Relaxed surfaces of TiSnO3 (P42/n)

Miller indices refer to the conventional cell with roughly a = 12.3 Å, c = 3.8 Å. A slab's termination, or an adsorbate's site, needn't be the most stable one. Unless it was free, the lattice is the bulk crystal's, which may come from another functional.

A (110) slab (48 O, 16 Sn and 16 Ti atoms), relaxed in r2SCAN+U:
80
Lattice="3.8173 0 0 0 17.5435 0 0 0 31.6771" pbc="T T F"
Sn 2.985 6.026 7.575
Sn 0.832 14.798 7.575
O 2.983 4.11 8.204
O 0.834 12.882 8.204
O 1.076 6.218 8.745
O 2.741 14.99 8.745
O 2.981 1.65 9.652
O 0.836 10.421 9.652
Sn 1.358 0.319 9.802
Ti 2.987 3.443 9.839
Sn 2.459 9.091 9.802
Ti 0.83 12.215 9.839
O 1.075 3.675 10.336
O 2.742 12.446 10.336
Ti 1.061 5.927 10.567
Ti 2.756 14.699 10.567
O 2.986 5.529 10.72
O 0.832 14.301 10.72
O 1.151 7.67 11.111
O 2.667 16.442 11.111
O 1.138 1.067 11.786
O 2.679 9.839 11.786
O 2.983 3.275 12.159
O 0.835 12.047 12.159
Ti 1.066 2.838 12.334
Ti 2.751 11.61 12.334
O 1.074 5.105 12.559
O 2.743 13.876 12.559
Ti 2.975 5.295 13.016
Ti 0.842 14.067 13.016
Sn 1.403 8.481 13.074
Sn 2.415 17.253 13.074
O 2.974 7.06 13.237
O 0.843 15.832 13.237
O 1.071 2.62 14.11
O 2.747 11.392 14.11
O 3.055 4.738 14.767
O 0.762 13.51 14.767
Sn 3.303 2.748 15.514
Sn 0.514 11.52 15.514
Sn 0.514 6.023 16.163
Sn 3.303 14.795 16.163
O 0.762 4.034 16.91
O 3.055 12.805 16.91
O 2.747 6.152 17.567
O 1.071 14.923 17.567
O 0.843 1.712 18.44
O 2.974 10.483 18.44
Sn 2.415 0.29 18.604
Sn 1.403 9.062 18.604
Ti 0.842 3.477 18.662
Ti 2.975 12.249 18.662
O 2.743 3.667 19.118
O 1.074 12.439 19.118
Ti 2.751 5.934 19.343
Ti 1.066 14.705 19.343
O 0.835 5.496 19.518
O 2.983 14.268 19.518
O 2.679 7.704 19.891
O 1.138 16.476 19.891
O 2.667 1.102 20.566
O 1.151 9.873 20.566
O 0.832 3.243 20.957
O 2.986 12.014 20.957
Ti 2.756 2.845 21.11
Ti 1.061 11.617 21.11
O 2.742 5.097 21.341
O 1.075 13.869 21.341
Ti 0.83 5.328 21.838
Ti 2.987 14.1 21.838
Sn 2.459 8.453 21.876
Sn 1.358 17.224 21.876
O 0.836 7.122 22.025
O 2.981 15.894 22.025
O 2.741 2.554 22.932
O 1.076 11.325 22.932
O 0.834 4.662 23.474
O 2.983 13.434 23.474
Sn 0.832 2.745 24.102
Sn 2.985 11.517 24.102

A (111) slab (72 O, 24 Sn and 24 Ti atoms), relaxed in r2SCAN+U with the first 46 atoms held:
120
Lattice="12.9792 0 0 1.1227 12.9306 0 0 0 26.4271" pbc="T T F"
Ti 9.689 1.69 11.295
O 11.038 0.54 11.39
O 7.982 10.846 11.359
O 11.552 8.273 11.537
Ti 12.901 7.122 11.632
O 2.751 10.898 11.567
O 6.229 0.691 11.984
O 1.894 6.151 11.967
Sn 3.491 2.817 12.086
O 10.47 3.181 12.077
Ti 9.012 12.11 12.061
O 10.564 11.142 12.367
O 1.29 8.67 12.515
O 5.43 3.524 12.643
Sn 9.598 5.054 12.622
Ti 7.032 2.601 12.792
Sn 6.248 9.476 12.848
O 8.686 1.084 12.888
O 0.427 3.918 12.932
Ti 3.256 7.693 12.869
O 5.524 11.485 12.933
O 4.605 6.543 12.963
Sn 10.235 9.001 13.044
Sn 12.355 11.713 13.383
O 3.883 1.24 13.464
O 8.061 3.865 13.495
O 12.781 6.699 13.539
O 4.087 9.229 13.494
Ti 5.232 0.091 13.558
Ti 1.456 5.182 13.635
Sn 3.363 11.238 13.58
Sn 11.869 2.729 13.806
O 3.058 4.26 13.785
O 8.321 12.044 13.912
O 12.026 9.572 14.06
Sn 4.997 4.966 14.341
O 10.998 4.603 14.351
O 2.259 7.092 14.443
Ti 13.579 8.603 14.366
O 6.594 1.632 14.46
Ti 8.566 0.661 14.795
O 6.86 9.816 14.86
O 11.038 12.441 14.89
O 10.43 7.243 15.037
Ti 11.778 6.093 15.132
O 1.629 9.868 15.068
O 12.985 9.215 7.845
O 12.396 6.458 8.104
O 9.023 11.837 8.119
Ti 0.72 7.649 8.235
O 7.399 1.694 8.534
Sn 4.734 3.7 8.523
O 2.661 7.182 8.472
Ti 8.812 0.238 8.669
O 11.656 12.278 8.664
O 6.675 4.41 8.975
O 5.474 7.4 8.956
Sn 11.495 10.116 9.046
O 9.515 4.628 9.085
Sn 10.591 6.427 9.246
O 2.596 9.895 9.178
Ti 8.267 3.353 9.267
Ti 4.13 8.51 9.267
Sn 7.458 10.518 9.257
O 9.774 2.006 9.443
O 6.602 12.446 9.428
O 1.519 4.825 9.646
O 5.148 10.039 9.643
Sn 3.864 11.644 9.788
Sn 13.323 12.843 9.774
Ti 6.235 0.987 10.009
O 4.946 2.243 9.991
O 4.241 5.169 10.083
Ti 2.636 6.098 10.099
O 0.829 7.846 10.105
Sn 6.231 6.047 10.334
O 13.151 10.733 10.384
O 8.28 0.172 10.471
Sn 12.954 3.788 10.53
O 12.007 5.651 10.827
Ti 1.62 9.659 10.757
O 3.448 7.968 10.897
O 7.858 2.86 11.03
O 0.63 4.924 15.397
O 6.163 12.746 15.53
O 9.46 2.133 15.6
Ti 7.991 11.055 15.67
Sn 8.514 3.995 15.897
O 13.187 7.611 15.956
O 9.44 9.981 16.043
Sn 2.257 1.736 16.094
Ti 5.852 1.685 16.328
O 4.247 2.614 16.344
O 8.782 12.868 16.322
O 3.542 5.54 16.436
Ti 2.253 6.796 16.418
Sn 5.747 9.07 16.64
Sn 9.267 7.871 16.653
O 6.97 2.959 16.781
O 4.463 10.675 16.784
O 11.694 5.777 16.985
O 3.009 8.268 16.999
Sn 10.877 1.356 17.181
Ti 13.2 4.43 17.161
Sn 2.153 10.195 17.17
O 7.015 10.819 17.249
Ti 5.481 12.204 17.16
O 11.952 3.155 17.342
Sn 11.096 10.598 17.381
O 3.015 0.383 17.471
O 1.813 3.374 17.452
Ti 12.655 7.545 17.758
O 10.934 8.436 17.763
Sn 3.754 4.083 17.905
O 1.089 6.089 17.893
O 5.827 0.601 17.956
Ti 7.768 0.134 18.192
O 9.071 1.326 18.323
O 13.567 8.877 18.309
O 9.605 11.499 18.582

A (211) slab (96 O, 32 Sn and 32 Ti atoms), relaxed in r2SCAN+U with the first 66 atoms held:
160
Lattice="12.9792 0 0 -2.2455 14.3922 0 0 0 27.4355" pbc="T T F"
Sn 1.5 5.423 11.447
Ti 6.823 1.393 11.492
O 10.839 12.11 11.501
O 8.331 5.908 11.588
O 3.291 6.555 11.725
Ti -0.846 8.682 11.65
O 5.794 0.016 11.934
Ti 4.166 3.108 11.851
O 0.612 13.28 11.887
Ti 9.476 10.398 12.01
O 8.552 13.927 12.023
Sn 10.364 1.761 12.132
O 11.104 7.306 12.093
O 5.873 7.493 12.198
Sn 6.613 13.038 12.159
O 8.425 0.872 12.267
Ti 7.5 4.401 12.281
O 0.449 0.391 12.357
O 3.385 1.519 12.404
Ti -0.169 11.69 12.439
Ti 4.843 6.116 12.641
O 0.706 8.243 12.566
O 8.646 8.891 12.703
O 6.138 2.689 12.79
Sn 2.497 9.375 12.844
Ti 10.154 13.405 12.799
O -1.537 9.988 12.965
O 8.849 3.683 13.184
Sn 6.484 9.194 13.325
O 1.18 10.973 13.344
Sn 2.012 14.232 13.399
O 4.046 4.211 13.464
O 9.35 11.51 13.64
O 6.503 5.139 13.796
Sn 0.863 2.416 14.037
O -1.171 12.438 13.971
O 1.695 5.676 14.092
Sn 9.37 7.455 14.11
O 7.005 12.965 14.251
O 4.412 6.661 14.471
Ti 5.7 3.243 14.637
Sn 0.377 7.273 14.592
O 9.716 13.96 14.646
O 7.208 7.758 14.733
Ti 11.01 10.532 14.795
O 2.168 8.405 14.87
O 1.735 0.737 15.031
Ti 3.043 4.958 14.996
O 4.671 1.866 15.079
O 9.674 1.385 15.168
O 9.981 9.155 15.238
Ti 8.354 12.247 15.154
Sn 7.735 0.496 15.303
Sn 9.241 3.61 15.277
O 4.75 9.343 15.342
O 7.302 2.721 15.412
Ti 6.377 6.251 15.426
O 12.305 2.241 15.502
O 2.263 3.369 15.549
Ti -1.291 13.54 15.584
O -0.417 10.093 15.711
Ti 3.721 7.966 15.785
O 7.523 10.741 15.848
Ti 11.277 0.863 15.944
O 5.015 4.539 15.934
Sn 1.375 11.225 15.989
O 6.221 0.164 7.459
Sn 10.347 5.7 7.496
O 11.607 7.775 7.475
Sn 0.131 12.221 7.469
O 1.269 8.497 7.913
O 4.004 1.954 8.019
O 9.219 9.473 8.138
O 7.023 13.766 8.072
O 6.856 3.021 8.246
O -0.718 5.427 8.326
O -0.976 10.45 8.394
Ti 5.658 1.61 8.497
Sn 2.74 3.557 8.506
Ti 0.163 6.99 8.45
Ti 5.246 13.734 8.473
Sn 11.106 0.037 8.664
O 9.593 4.004 8.667
O 4.43 4.729 8.658
Ti 10.684 8.73 8.727
O 1.633 11.391 8.667
Sn 7.826 10.879 8.891
O 9.508 12.236 8.98
O 6.975 5.808 9.093
O 4.603 12.198 9.101
Ti 8.649 2.679 9.219
Ti 0.901 9.71 9.202
O -0.791 13.005 9.182
Ti 5.978 4.41 9.446
O 9.852 6.957 9.384
O 1.715 6.353 9.486
Sn 3.452 7.517 9.629
O 7.277 0.782 9.666
Ti 11.128 11.629 9.675
O -0.413 8.139 9.842
O 9.967 1.523 9.933
Sn 7.704 7.403 10.131
O 5.278 2.357 10.348
O 2.405 9.344 10.26
Sn 3.02 11.706 10.303
O 10.512 9.676 10.517
O 7.78 3.263 10.73
O 2.829 3.76 10.816
Sn 1.983 0.536 10.892
O -0.021 10.566 10.884
Sn 10.458 5.617 11.001
O 8.13 11.018 11.048
O 5.562 4.803 11.342
O 10.292 11.846 16.094
O 7.724 5.63 16.388
Sn 5.396 11.032 16.434
Sn 3.137 1.72 16.543
O 2.895 6.083 16.551
O 0.045 12.889 16.62
O 8.074 13.386 16.706
O 5.342 6.973 16.919
Sn -0.145 4.942 17.133
O 10.576 14.291 17.087
O 0.47 7.304 17.175
Sn 8.15 9.246 17.304
O 8.133 0.733 17.503
O 3.287 8.509 17.594
O 10.822 1.475 17.769
Ti 4.726 5.02 17.761
Sn -0.577 9.131 17.807
O 1.16 10.295 17.949
Ti 9.876 12.239 17.99
O 6.002 9.691 18.051
Ti 1.974 6.938 18.234
Ti 7.205 13.969 18.217
O 3.665 3.644 18.253
O 11.251 4.451 18.334
O 8.878 10.841 18.343
O 6.345 4.413 18.456
Sn 8.028 5.77 18.545
Ti 5.17 7.918 18.709
Sn 6.993 2.22 18.771
O 1.242 5.258 18.768
O -1.556 11.92 18.778
O 6.261 12.645 18.769
Ti 12.442 0.646 18.938
Sn 0.134 13.091 18.929
Ti 10.608 2.914 18.963
O 3.85 6.199 19.042
Ti 2.712 9.658 18.985
O 3.593 11.222 19.109
O 8.998 13.627 19.189
O 6.635 7.176 19.297
O 1.116 0.302 19.417
O 8.831 2.883 19.364
O 1.605 8.151 19.522
Sn 5.507 10.949 19.94
O 11.878 2.092 19.977
Sn 2.744 4.428 19.966
O 4.247 8.873 19.961

A (210) slab (48 O, 16 Sn and 16 Ti atoms), relaxed in r2SCAN+U:
80
Lattice="3.8173 0 0 0 27.7388 0 0 0 29.7784" pbc="T T F"
O 0.821 21.663 7.58
Sn 0.82 23.691 7.611
Sn 2.729 17.701 7.929
O 0.819 18.865 8.077
O 2.729 23.475 8.761
Ti 0.82 20.52 8.915
O 2.729 20.543 9.422
O 2.727 17.697 9.942
O 2.989 2.16 10.325
Sn 2.991 4.187 10.383
O 0.819 22.185 10.363
Ti 2.746 22.596 10.394
Sn 1.357 25.82 10.668
O 2.983 27.121 10.945
Ti 2.721 19.053 11.075
O 0.818 19.611 11.062
O 1.08 3.97 11.536
O 2.66 24.078 11.464
Ti 2.991 1.033 11.675
O 2.726 21.224 12.01
O 1.079 1.048 12.239
Ti 0.822 21.18 12.512
O 2.727 18.315 12.719
O 1.137 25.913 12.788
O 2.989 2.7 13.149
O 0.829 10.462 13.072
Sn 0.828 12.49 13.128
Ti 1.065 3.123 13.188
O 0.817 22.822 13.272
Sn 2.445 6.364 13.424
Sn 2.43 24.148 13.577
O 0.83 7.68 13.693
Ti 1.064 27.405 13.843
O 2.988 0.093 13.882
Sn 0.533 17.973 14.013
O 0.752 20.11 13.981
O 1.147 4.619 14.238
O 2.737 12.277 14.285
Ti 0.825 9.333 14.419
O 1.08 1.746 14.793
O 2.737 9.35 14.985
Ti 2.992 1.762 15.359
O 2.67 6.477 15.541
O 1.08 26.557 15.493
O 3.065 18.724 15.798
Sn 3.285 20.862 15.765
O 0.829 11.003 15.896
Ti 2.754 11.429 15.935
O 2.987 3.416 16.086
Sn 1.388 14.686 16.202
Sn 1.372 4.731 16.354
O 3.001 16.012 16.507
Ti 2.753 7.972 16.59
O 0.828 8.395 16.629
O 2.989 0.634 16.707
Sn 2.99 26.344 16.65
O 2.68 12.921 16.991
O 1.09 20.519 17.059
Ti 2.995 17.655 17.267
O 2.738 10.047 17.539
O 1.091 17.61 17.768
Ti 0.826 10.062 18.104
O 2.737 7.126 18.242
O 1.158 14.757 18.315
O 3 19.224 18.716
Ti 1.096 19.781 18.703
O 0.835 11.713 18.833
Sn 2.46 13.015 19.111
Sn 0.827 6.909 19.395
Ti 1.072 16.239 19.384
O 2.998 16.649 19.415
O 0.829 8.936 19.453
O 1.091 21.137 19.836
O 1.089 18.292 20.356
Ti 2.997 18.314 20.864
O 1.088 15.359 21.018
O 2.998 19.969 21.702
Sn 1.089 21.133 21.85
Sn 2.998 15.144 22.168
O 2.996 17.172 22.198

A (201) slab (96 O, 32 Sn and 32 Ti atoms), relaxed in r2SCAN+U:
160
Lattice="12.4052 0 0 0 14.5663 0 0 0 29.2217" pbc="T T F"
O 1.578 9.782 7.254
O 4.098 11.012 7.669
Sn 0.034 8.768 8.089
Ti 3.08 9.737 8.227
O 9.419 1.898 8.281
O 6.544 1.562 8.458
O 0.184 3.014 8.63
Ti 11.386 1.715 8.749
Sn 4.922 12.745 8.673
Ti 7.957 0.643 8.949
O 12.314 0.241 9.002
O 10.048 4.647 9.045
O 4.422 8.437 8.98
O 7.333 4.161 9.113
O 7.122 13.532 9.103
O 1.85 7.994 9.214
Sn 5.53 3.177 9.282
Ti 8.903 3.411 9.491
O 2.442 5.455 9.681
O 9.563 14.063 9.677
O 5.843 11.137 9.793
Ti 3.465 6.901 9.877
Sn 11.209 6.054 9.971
Sn 1.569 3.591 10.129
Sn 7.047 6.869 10.091
O 0.015 9.672 10.069
O 2.892 10.291 10.067
Sn 8.308 12.253 10.205
O 5.12 6.031 10.338
Ti 5.035 9.704 10.428
O 10.793 1.946 10.516
O 8.144 1.503 10.614
O 3.788 12.911 10.728
Sn 0.922 0.018 10.83
Ti 1.374 8.841 10.857
O 12.121 4.471 11.041
O 1.057 12.399 10.958
O 6.32 8.633 11.083
Ti 9.807 0.243 11.329
O 9.059 3.818 11.433
Ti 2.716 11.682 11.397
O 6.156 3.232 11.501
O 3.239 7.842 11.475
Sn 11.544 11.797 11.599
O 0.478 7.491 11.818
O 11.442 14.025 11.754
Sn 4.827 0.121 11.907
O 10.025 6.377 11.856
Ti 11.146 3.157 11.967
O 8.6 13.531 12.03
O 7.241 5.91 12.088
O 4.395 10.385 12.179
Ti 7.606 2.376 12.297
Sn 5.281 5.041 12.327
O 1.813 9.928 12.467
O 0.127 2.299 12.603
Ti 8.852 5.231 12.723
O 9.565 1.628 12.851
Sn 10.983 8.067 12.904
O 5.718 12.984 12.884
O 6.783 0.971 13.088
Sn 1.345 6.039 13.085
Ti 3.541 8.688 13.235
O 2.815 12.228 13.278
Sn 7.141 8.838 13.382
O 10.552 4.056 13.565
O 12.351 11.713 13.569
O 3.703 0.247 13.664
O 5.18 8.011 13.684
Ti 4.891 11.535 13.697
O 7.909 3.61 13.78
Sn 7.546 13.709 13.873
O 11.894 6.53 14.109
O 2.408 7.576 14.091
Ti 1.378 10.82 14.123
O 6.302 10.605 14.197
O 0.998 14.446 14.174
Sn 1 2.118 14.494
O 8.978 5.948 14.544
Ti 2.636 13.72 14.554
Ti 9.769 2.287 14.668
O 3.427 10.058 14.677
Sn 11.405 13.888 14.728
O 11.407 1.561 15.048
O 6.103 5.401 15.025
Ti 11.027 5.187 15.099
O 9.997 8.431 15.13
O 0.511 9.476 15.112
Sn 4.86 2.298 15.349
O 4.496 12.396 15.442
Ti 7.514 4.471 15.525
O 7.225 7.995 15.537
O 8.702 1.193 15.558
O 0.054 4.294 15.653
O 1.853 11.95 15.656
Sn 5.264 7.168 15.84
O 9.59 3.779 15.944
Ti 8.864 7.319 15.987
O 5.623 0.47 16.133
Sn 11.061 9.967 16.137
O 6.688 3.022 16.338
Sn 1.422 7.939 16.318
O 2.84 14.378 16.371
Ti 3.553 10.775 16.499
O 12.278 13.707 16.619
O 10.592 6.079 16.755
Sn 7.124 10.966 16.895
Ti 4.799 13.63 16.924
O 8.01 5.621 17.043
O 5.164 10.096 17.134
O 3.805 2.475 17.191
Sn 7.578 1.32 17.315
Ti 1.259 12.849 17.255
O 11.927 8.515 17.404
O 2.38 9.63 17.365
O 0.963 1.981 17.468
Sn 0.861 4.209 17.622
O 9.166 8.165 17.747
O 6.249 12.774 17.72
Ti 9.689 4.324 17.825
O 3.347 12.188 17.788
Ti 2.598 1.197 17.892
O 6.085 7.373 18.138
O 0.284 11.535 18.181
O 11.348 3.607 18.264
Sn 11.483 1.422 18.392
Ti 11.031 7.165 18.365
O 8.617 3.096 18.494
O 4.261 14.504 18.607
O 1.612 14.06 18.706
Ti 7.37 6.302 18.793
O 7.285 9.975 18.883
Sn 4.097 3.753 19.017
Sn 5.358 9.137 19.131
Sn 10.836 12.415 19.092
O 9.514 5.716 19.155
O 12.39 6.335 19.152
Ti 8.94 9.106 19.344
Sn 1.196 9.952 19.251
O 6.562 4.869 19.428
O 2.842 1.943 19.545
O 9.963 10.551 19.541
Ti 3.502 12.595 19.731
Sn 6.875 12.829 19.94
O 10.555 8.012 20.008
O 5.283 2.474 20.118
O 5.072 11.845 20.109
O 0.091 1.2 20.22
O 7.983 7.569 20.242
O 2.357 11.359 20.177
Ti 4.448 0.797 20.273
Sn 7.483 3.261 20.548
Ti 1.019 14.291 20.473
O 12.221 12.992 20.592
O 5.861 14.444 20.763
O 2.986 14.108 20.941
Ti 9.325 6.27 20.994
Sn 12.371 7.238 21.132
O 8.307 4.994 21.553
O 10.828 6.224 21.968

A (001) slab (72 O, 24 Sn and 24 Ti atoms), relaxed in r2SCAN+U with the first 40 atoms held:
120
Lattice="12.4052 0 0 0 12.4052 0 0 0 25.1072" pbc="T T F"
Sn 4.854 0.948 11.167
Sn 1.349 5.254 11.167
O 0.514 7.205 11.418
O 5.688 11.402 11.418
O 3.417 8.018 11.493
O 6.257 8.675 11.503
Ti 1.357 8.856 11.503
Ti 4.845 9.752 11.503
O 12.351 9.932 11.503
O 2.785 10.589 11.493
Ti 9.752 1.357 11.695
O 8.018 2.785 11.706
O 10.589 3.417 11.706
Ti 8.856 4.845 11.695
O 9.932 6.257 11.696
O 8.675 12.351 11.696
O 11.402 0.514 11.78
O 7.205 5.688 11.78
Sn 0.948 1.349 12.031
Sn 5.254 4.854 12.031
Sn 7.151 7.552 13.076
Sn 11.457 11.056 13.076
O 5.2 6.717 13.327
O 1.003 11.891 13.327
O 3.73 0.054 13.411
O 2.473 6.148 13.411
Ti 3.549 7.56 13.412
O 1.816 8.988 13.402
O 4.387 9.62 13.402
Ti 2.653 11.048 13.412
O 9.62 1.816 13.614
O 0.054 2.473 13.605
Ti 7.56 2.653 13.604
Ti 11.048 3.549 13.604
O 6.148 3.73 13.605
O 8.988 4.387 13.614
O 6.717 1.003 13.689
O 11.891 5.2 13.689
Sn 11.056 7.151 13.94
Sn 7.552 11.457 13.94
O 0.629 7.384 7.504
O 6.079 8.499 7.459
O 0.124 10.109 7.459
O 5.574 11.224 7.504
O 3.355 8.058 7.73
Ti 1.456 8.975 7.743
Ti 4.746 9.633 7.743
O 2.847 10.55 7.73
O 11.346 0.629 7.785
O 7.261 5.573 7.785
Sn 5.169 0.737 7.858
O 8.068 2.717 7.939
O 10.54 3.486 7.939
Sn 1.034 5.465 7.858
Ti 9.613 1.423 8.015
Ti 8.994 4.779 8.015
Sn 0.871 1.361 8.095
Sn 5.332 4.842 8.095
O 9.898 6.22 8.185
O 8.71 12.388 8.185
Sn 7.168 7.514 8.893
Sn 11.44 11.094 8.893
O 5.165 6.593 9.371
O 1.037 12.015 9.371
O 3.838 0.089 9.469
O 2.364 6.113 9.469
Ti 3.581 7.537 9.503
Ti 2.622 11.071 9.503
O 1.756 9.092 9.588
O 4.446 9.515 9.588
O 6.591 0.959 9.686
O 0.103 2.484 9.711
Ti 7.529 2.681 9.741
Ti 11.078 3.522 9.741
O 6.1 3.718 9.711
O 12.017 5.243 9.686
O 9.694 1.851 9.831
O 8.914 4.352 9.831
Sn 10.942 7.198 10.008
Sn 7.666 11.41 10.008
Sn 4.739 0.995 15.099
Sn 1.463 5.208 15.099
O 3.491 8.053 15.276
O 2.711 10.555 15.276
O 0.388 7.162 15.422
O 6.305 8.687 15.396
Ti 1.327 8.883 15.366
Ti 4.876 9.725 15.366
O 12.302 9.921 15.396
O 5.814 11.446 15.422
O 7.959 2.89 15.52
O 10.649 3.313 15.52
Ti 9.783 1.335 15.604
Ti 8.824 4.868 15.604
O 10.041 6.292 15.638
O 8.567 12.316 15.638
O 11.368 0.39 15.736
O 7.24 5.812 15.736
Sn 0.965 1.311 16.214
Sn 5.237 4.891 16.214
O 3.695 0.017 16.922
O 2.508 6.185 16.922
Sn 7.073 7.563 17.012
Sn 11.534 11.045 17.012
Ti 3.411 7.626 17.093
Ti 2.792 10.982 17.093
Sn 11.371 6.94 17.249
O 1.865 8.92 17.168
O 4.337 9.688 17.168
Sn 7.236 11.668 17.249
O 5.144 6.832 17.322
O 1.059 11.776 17.322
O 9.558 1.856 17.377
Ti 7.659 2.772 17.364
Ti 10.949 3.43 17.364
O 9.05 4.347 17.377
O 6.831 1.181 17.604
O 12.281 2.296 17.648
O 6.327 3.907 17.648
O 11.776 5.022 17.604

A (100) slab (24 O, 8 Sn and 8 Ti atoms), relaxed in r2SCAN+U:
40
Lattice="3.8173 0 0 0 12.4052 0 0 0 29.0021" pbc="T T F"
Sn 2.739 1.561 7.499
O 0.827 2.537 8.149
O 0.83 5.266 8.95
O 2.735 0.66 9.3
Ti 0.829 3.648 9.635
Sn 0.83 7.07 9.88
O 2.737 3.441 10.1
O 2.737 6.364 10.817
Ti 2.728 1.367 10.918
O 0.825 1.871 11.155
O 0.828 4.49 11.671
Ti 2.754 4.845 11.882
O 2.732 12.38 12.063
O 2.734 2.894 12.718
Ti 0.83 2.629 13.147
Sn 0.535 11.5 13.076
O 2.675 5.69 13.501
Sn 1.368 7.605 13.582
O 0.758 1.021 13.995
O 2.991 8.645 14.443
O 0.827 3.76 14.559
O 3.06 11.384 15.007
Sn 2.449 4.8 15.42
O 1.142 6.715 15.501
Sn 3.282 0.905 15.926
Ti 2.987 9.776 15.855
O 1.083 9.512 16.284
O 1.085 0.025 16.939
Ti 1.064 7.56 17.12
O 2.989 7.915 17.331
O 2.992 10.534 17.848
Ti 1.089 11.038 18.084
O 1.08 6.041 18.185
O 1.08 8.964 18.902
Sn 2.988 5.335 19.122
Ti 2.988 8.757 19.367
O 1.082 11.745 19.702
O 2.988 7.139 20.052
O 2.99 9.868 20.853
Sn 1.079 10.844 21.503
